Relaxed surfaces of YGd3O6 (Ia-3)

Miller indices refer to the conventional cell with roughly a = 10.8 Å. A slab's termination, or an adsorbate's site, needn't be the most stable one. Unless it was free, the lattice is the bulk crystal's, which may come from another functional.

A (111) slab with H added as an adsorbate (36 Gd, 1 H, 72 O and 12 Y atoms, net moment 1 μB), relaxed in r2SCAN with the first 40 atoms held:
121
Lattice="15.2072 0 0 7.6036 13.1698 0 0 0 23.704" pbc="T T F"
O 15.214 2.083 6.553
O 9.403 12.121 6.553
O 21.001 12.133 6.553
O 3.87 1.99 6.862
O 11.546 2.357 6.862
O 7.39 8.821 6.86
O 7.407 2.227 6.992
O 9.571 5.302 6.993
O 13.113 5.27 7.016
O 5.826 5.638 6.991
O 19.29 8.722 7.015
O 13.213 12.345 7.014
Y -0.001 0 7.318
Gd 9.505 3.049 7.344
Gd 5.49 3.411 7.343
Gd 7.81 6.707 7.343
Gd 11.753 0.175 7.422
Gd 1.878 2.901 7.423
Gd 9.175 10.09 7.421
Y 7.501 0.076 7.604
Gd 13.539 3.151 7.586
Y 11.386 6.458 7.603
Y 3.917 6.633 7.603
Gd 20.913 10.15 7.585
Gd 11.165 13.035 7.586
Gd 14.881 6.398 7.783
Gd 17.429 9.689 7.783
Gd 13.305 10.25 7.783
O 16.917 7.426 7.915
O 13.178 7.973 7.915
O 15.521 10.938 7.916
O 9.596 0.756 8.191
O 3.458 4.478 8.192
O 9.75 7.933 8.191
O 15.546 4.321 8.372
O 11.175 10.712 8.373
O 18.896 11.303 8.373
O 13.423 0.939 8.632
O 1.703 1.072 8.633
O 7.679 11.155 8.633
O 5.868 3.3 9.548
O 9.406 3.423 9.545
O 7.534 6.437 9.543
O 7.278 0.067 9.776
O 11.51 6.259 9.775
O 4.023 6.837 9.776
O 13.18 3.568 9.947
O 20.729 9.643 9.945
O 14.91 6.604 9.995
O 17.225 9.617 10.004
O 13.475 10.118 10.004
O 11.713 13.128 9.954
Gd 9.267 1.209 10.379
Gd 4.011 4.529 10.403
Gd 17.063 7.341 10.398
Gd 9.529 7.422 10.39
Gd 13.033 7.883 10.398
Gd 15.499 11.114 10.417
Y 7.6 4.4 10.583
Y 15.201 4.378 10.607
Y 11.386 10.978 10.609
Y 19.023 10.973 10.59
Gd 2.167 0.891 10.809
Gd 5.676 1.351 10.81
Gd 13.349 1.43 10.8
Gd 11.19 4.233 10.806
Gd 5.94 7.582 10.795
Gd 7.309 10.857 10.809
O 15.487 2.177 11.205
O 9.349 11.823 11.224
O 20.775 12.333 11.224
O 17.224 5.212 11.256
O 11.109 8.807 11.254
O 17.284 12.309 11.256
O 11.165 1.942 11.422
O 7.928 8.707 11.417
O 3.736 2.495 11.456
O 5.797 5.356 11.642
O 9.336 5.472 11.649
O 7.684 2.362 11.661
O 13.501 7.69 12.563
O 16.99 7.847 12.565
O 15.101 10.934 12.632
O 14.868 4.447 12.846
O 19.093 10.661 12.847
O 11.636 11.231 12.85
O 5.594 0.824 13.03
O 11.733 4.303 13.009
O 5.579 8.021 12.994
O 2.026 0.828 13.169
O 13.458 1.356 13.255
O 7.28 11.004 13.266
Gd 15.54 2.353 13.443
Gd 20.599 12.282 13.449
Gd 9.492 11.715 13.5
Gd 17.153 11.733 13.546
Y 11.287 2.156 13.592
Gd 16.874 5.613 13.604
Y 7.682 8.713 13.592
Gd 11.62 8.877 13.598
Y 3.805 2.24 13.651
Gd 7.354 2.17 13.837
Gd 5.686 5.744 13.84
Gd 13.333 5.862 13.789
Gd 18.659 8.587 13.792
Gd 9.705 5.375 13.855
Y 15.194 8.769 13.86
Gd 13.496 11.828 13.879
O 2.121 3.496 14.145
O 9.584 9.576 14.136
O 11.066 0.06 14.18
O 9.358 3.141 14.228
O 5.646 3.487 14.183
O 7.78 6.55 14.195
O 11.332 6.773 14.343
O 18.856 6.425 14.351
O 15.205 6.71 14.637
O 13.391 9.777 14.641
O 16.999 9.818 14.636
O 15.425 13.142 14.721
H 15.789 13.153 15.613

A (111) slab with H added as an adsorbate (36 Gd, 1 H, 72 O and 12 Y atoms, net moment 1 μB), relaxed in r2SCAN with the first 40 atoms held:
121
Lattice="15.2072 0 0 7.6036 13.1698 0 0 0 23.704" pbc="T T F"
O 15.214 2.083 6.553
O 9.403 12.121 6.553
O 21.001 12.133 6.553
O 3.87 1.99 6.862
O 11.546 2.357 6.862
O 7.39 8.821 6.86
O 7.407 2.227 6.992
O 9.571 5.302 6.993
O 13.113 5.27 7.016
O 5.826 5.638 6.991
O 19.29 8.722 7.015
O 13.213 12.345 7.014
Y -0.001 0 7.318
Gd 9.505 3.049 7.344
Gd 5.49 3.411 7.343
Gd 7.81 6.707 7.343
Gd 11.753 0.175 7.422
Gd 1.878 2.901 7.423
Gd 9.175 10.09 7.421
Y 7.501 0.076 7.604
Gd 13.539 3.151 7.586
Y 11.386 6.458 7.603
Y 3.917 6.633 7.603
Gd 20.913 10.15 7.585
Gd 11.165 13.035 7.586
Gd 14.881 6.398 7.783
Gd 17.429 9.689 7.783
Gd 13.305 10.25 7.783
O 16.917 7.426 7.915
O 13.178 7.973 7.915
O 15.521 10.938 7.916
O 9.596 0.756 8.191
O 3.458 4.478 8.192
O 9.75 7.933 8.191
O 15.546 4.321 8.372
O 11.175 10.712 8.373
O 18.896 11.303 8.373
O 13.423 0.939 8.632
O 1.703 1.072 8.633
O 7.679 11.155 8.633
O 7.534 6.431 9.549
O 5.869 3.301 9.553
O 9.402 3.422 9.555
O 7.274 0.083 9.784
O 11.508 6.262 9.781
O 4.026 6.839 9.777
O 13.181 3.566 9.947
O 20.729 9.624 9.941
O 11.7 13.143 9.949
O 14.911 6.609 9.994
O 17.23 9.611 9.993
O 13.468 10.123 10.001
Gd 9.288 1.203 10.407
Gd 4.003 4.549 10.393
Gd 17.058 7.346 10.401
Gd 9.535 7.421 10.389
Gd 13.039 7.878 10.427
Gd 15.516 11.108 10.404
Y 7.599 4.399 10.598
Y 15.199 4.382 10.607
Y 11.398 10.981 10.602
Y 19.008 10.966 10.597
Gd 2.139 0.906 10.809
Gd 5.658 1.359 10.786
Gd 13.362 1.418 10.787
Gd 11.19 4.224 10.812
Gd 5.941 7.575 10.812
Gd 7.291 10.836 10.792
O 15.496 2.19 11.224
O 9.333 11.834 11.213
O 20.774 12.305 11.189
O 17.223 5.218 11.252
O 11.103 8.819 11.255
O 17.284 12.31 11.257
O 3.688 2.514 11.419
O 7.935 8.701 11.426
O 11.199 1.955 11.462
O 7.706 2.364 11.704
O 5.791 5.347 11.659
O 9.321 5.479 11.673
O 13.479 7.682 12.596
O 16.983 7.847 12.565
O 15.12 10.81 12.571
O 14.833 4.474 12.824
O 19.104 10.643 12.831
O 11.628 11.249 12.835
O 5.468 0.855 13.008
O 11.642 4.326 13.017
O 5.598 8.016 13.014
O 13.511 1.274 13.158
O 2.016 0.82 13.305
O 7.285 10.989 13.268
Gd 9.488 11.706 13.43
Gd 20.589 12.226 13.413
Gd 15.49 2.413 13.499
Y 3.771 2.319 13.594
Gd 16.862 5.645 13.606
Y 7.694 8.708 13.6
Gd 11.646 8.919 13.601
Gd 17.101 11.814 13.615
Y 11.534 2.145 13.66
Gd 7.273 2.009 13.832
Gd 18.645 8.611 13.787
Gd 13.621 11.836 13.793
Gd 9.738 5.453 13.865
Gd 5.682 5.734 13.86
Gd 13.327 5.819 13.872
Y 15.195 8.771 13.876
O 2.092 3.533 14.148
O 11.126 0.085 14.167
O 5.607 3.463 14.226
O 7.789 6.551 14.226
O 9.59 9.602 14.172
O 18.858 6.427 14.339
O 11.303 6.817 14.346
O 15.392 13.128 14.38
O 9.406 3.115 14.567
O 15.203 6.709 14.648
O 17.002 9.83 14.639
O 13.4 9.825 14.652
H 9.443 2.91 15.51

A (111) slab with H added as an adsorbate (36 Gd, 1 H, 72 O and 12 Y atoms, net moment 1 μB), relaxed in r2SCAN with the first 40 atoms held:
121
Lattice="15.2072 0 0 7.6036 13.1698 0 0 0 23.704" pbc="T T F"
O 15.214 2.083 6.553
O 9.403 12.121 6.553
O 21.001 12.133 6.553
O 3.87 1.99 6.862
O 11.546 2.357 6.862
O 7.39 8.821 6.86
O 7.407 2.227 6.992
O 9.571 5.302 6.993
O 13.113 5.27 7.016
O 5.826 5.638 6.991
O 19.29 8.722 7.015
O 13.213 12.345 7.014
Y -0.001 0 7.318
Gd 9.505 3.049 7.344
Gd 5.49 3.411 7.343
Gd 7.81 6.707 7.343
Gd 11.753 0.175 7.422
Gd 1.878 2.901 7.423
Gd 9.175 10.09 7.421
Y 7.501 0.076 7.604
Gd 13.539 3.151 7.586
Y 11.386 6.458 7.603
Y 3.917 6.633 7.603
Gd 20.913 10.15 7.585
Gd 11.165 13.035 7.586
Gd 14.881 6.398 7.783
Gd 17.429 9.689 7.783
Gd 13.305 10.25 7.783
O 16.917 7.426 7.915
O 13.178 7.973 7.915
O 15.521 10.938 7.916
O 9.596 0.756 8.191
O 3.458 4.478 8.192
O 9.75 7.933 8.191
O 15.546 4.321 8.372
O 11.175 10.712 8.373
O 18.896 11.303 8.373
O 13.423 0.939 8.632
O 1.703 1.072 8.633
O 7.679 11.155 8.633
O 5.868 3.323 9.541
O 9.411 3.423 9.545
O 7.536 6.442 9.544
O 7.269 0.057 9.778
O 11.514 6.259 9.775
O 4.025 6.845 9.775
O 13.182 3.57 9.943
O 11.706 13.129 9.942
O 14.91 6.609 9.997
O 17.226 9.614 10.004
O 20.734 9.649 9.953
O 13.469 10.11 9.993
Gd 9.257 1.198 10.392
Gd 4.013 4.534 10.405
Gd 17.072 7.343 10.389
Gd 9.523 7.413 10.382
Gd 13.038 7.885 10.385
Gd 15.496 11.101 10.439
Y 7.602 4.392 10.593
Y 15.207 4.383 10.598
Y 11.404 10.986 10.602
Y 19.012 10.977 10.605
Gd 2.169 0.896 10.807
Gd 5.667 1.373 10.781
Gd 13.348 1.433 10.794
Gd 11.191 4.227 10.806
Gd 5.944 7.584 10.799
Gd 7.316 10.859 10.81
O 15.487 2.186 11.188
O 9.369 11.815 11.235
O 20.786 12.338 11.214
O 17.226 5.222 11.258
O 11.104 8.796 11.253
O 17.264 12.301 11.278
O 11.174 1.936 11.423
O 3.705 2.507 11.437
O 7.937 8.716 11.418
O 7.679 2.358 11.638
O 5.8 5.363 11.64
O 9.344 5.473 11.648
O 13.51 7.752 12.573
O 17.007 7.85 12.565
O 15.052 10.782 12.631
O 14.873 4.467 12.827
O 19.123 10.651 12.838
O 11.688 11.169 12.84
O 5.503 0.832 12.949
O 11.755 4.312 13.007
O 5.601 8.025 12.998
O 1.98 0.821 13.178
O 13.485 1.357 13.278
O 7.311 11.025 13.315
Gd 15.533 2.369 13.412
Gd 20.598 12.265 13.43
Gd 11.584 8.882 13.529
Gd 9.554 11.723 13.495
Y 11.295 2.15 13.598
Gd 16.897 5.601 13.609
Y 7.685 8.712 13.592
Gd 17.096 11.807 13.618
Y 3.813 2.24 13.67
Gd 7.405 2.105 13.846
Gd 5.7 5.713 13.846
Gd 13.344 5.885 13.76
Gd 18.691 8.605 13.787
Y 15.296 8.754 13.785
Gd 13.57 12.019 13.836
Gd 9.714 5.374 13.85
O 9.603 9.56 14.134
O 11.116 0.061 14.182
O 9.386 3.159 14.206
O 2.104 3.493 14.171
O 5.629 3.47 14.172
O 7.794 6.551 14.196
O 18.872 6.425 14.336
O 11.348 6.802 14.326
O 15.428 13.157 14.323
O 15.214 6.715 14.625
O 17.016 9.805 14.644
O 13.421 9.767 14.866
H 13.324 9.674 15.818

A (111) slab (36 Gd, 72 O and 12 Y atoms), relaxed in r2SCAN with the first 40 atoms held:
120
Lattice="15.2072 0 0 7.6036 13.1698 0 0 0 23.704" pbc="T T F"
O 15.214 2.083 6.553
O 9.403 12.121 6.553
O 21.001 12.133 6.553
O 3.87 1.99 6.862
O 11.546 2.357 6.862
O 7.39 8.821 6.86
O 7.407 2.227 6.992
O 9.571 5.302 6.993
O 13.113 5.27 7.016
O 5.826 5.638 6.991
O 19.29 8.722 7.015
O 13.213 12.345 7.014
Y -0.001 0 7.318
Gd 9.505 3.049 7.344
Gd 5.49 3.411 7.343
Gd 7.81 6.707 7.343
Gd 11.753 0.175 7.422
Gd 1.878 2.901 7.423
Gd 9.175 10.09 7.421
Y 7.501 0.076 7.604
Gd 13.539 3.151 7.586
Y 11.386 6.458 7.603
Y 3.917 6.633 7.603
Gd 20.913 10.15 7.585
Gd 11.165 13.035 7.586
Gd 14.881 6.398 7.783
Gd 17.429 9.689 7.783
Gd 13.305 10.25 7.783
O 16.917 7.426 7.915
O 13.178 7.973 7.915
O 15.521 10.938 7.916
O 9.596 0.756 8.191
O 3.458 4.478 8.192
O 9.75 7.933 8.191
O 15.546 4.321 8.372
O 11.175 10.712 8.373
O 18.896 11.303 8.373
O 13.423 0.939 8.632
O 1.703 1.072 8.633
O 7.679 11.155 8.633
O 5.862 3.308 9.549
O 9.408 3.423 9.549
O 7.535 6.436 9.548
O 7.264 0.065 9.778
O 11.515 6.259 9.778
O 4.026 6.844 9.778
O 13.186 3.565 9.945
O 20.731 9.637 9.946
O 11.699 13.135 9.946
O 14.909 6.604 9.996
O 17.237 9.61 9.996
O 13.469 10.122 9.996
Gd 9.258 1.201 10.392
Gd 4.013 4.549 10.392
Gd 17.062 7.345 10.406
Gd 9.534 7.418 10.392
Gd 13.035 7.888 10.406
Gd 15.518 11.104 10.406
Y 7.602 4.389 10.6
Y 15.205 4.389 10.601
Y 11.403 10.974 10.602
Y 19.007 10.974 10.601
Gd 2.169 0.89 10.797
Gd 5.668 1.36 10.809
Gd 13.349 1.433 10.796
Gd 11.191 4.23 10.809
Gd 5.945 7.578 10.81
Gd 7.288 10.844 10.796
O 15.502 2.174 11.206
O 9.337 11.825 11.206
O 20.777 12.338 11.206
O 17.226 5.214 11.256
O 11.107 8.813 11.255
O 17.282 12.311 11.256
O 11.177 1.935 11.423
O 3.688 2.52 11.424
O 7.939 8.713 11.423
O 7.668 2.342 11.652
O 5.796 5.355 11.652
O 9.341 5.47 11.651
O 13.499 7.706 12.571
O 16.987 7.838 12.57
O 15.127 10.792 12.57
O 14.865 4.456 12.83
O 19.118 10.646 12.831
O 11.631 11.234 12.831
O 5.454 0.845 13.009
O 11.745 4.301 13.009
O 5.606 8.022 13.01
O 2.025 0.805 13.288
O 13.493 1.352 13.288
O 7.286 11.01 13.288
Gd 15.529 2.379 13.419
Gd 9.501 11.698 13.419
Gd 20.585 12.259 13.419
Y 11.286 2.146 13.598
Y 3.817 2.319 13.599
Gd 16.872 5.627 13.615
Y 7.702 8.701 13.599
Gd 11.642 8.912 13.616
Gd 17.102 11.798 13.615
Gd 13.326 5.877 13.78
Gd 18.657 8.603 13.78
Gd 13.632 11.857 13.779
Gd 7.393 2.071 13.857
Gd 9.713 5.367 13.857
Gd 5.699 5.729 13.857
Y 15.205 8.779 13.886
O 11.12 0.058 14.187
O 9.377 3.139 14.209
O 2.092 3.507 14.186
O 5.632 3.476 14.207
O 7.796 6.551 14.209
O 9.593 9.602 14.187
O 18.865 6.422 14.341
O 11.334 6.787 14.34
O 15.416 13.126 14.342
O 15.198 6.695 14.65
O 13.404 9.826 14.649
O 17.013 9.815 14.65
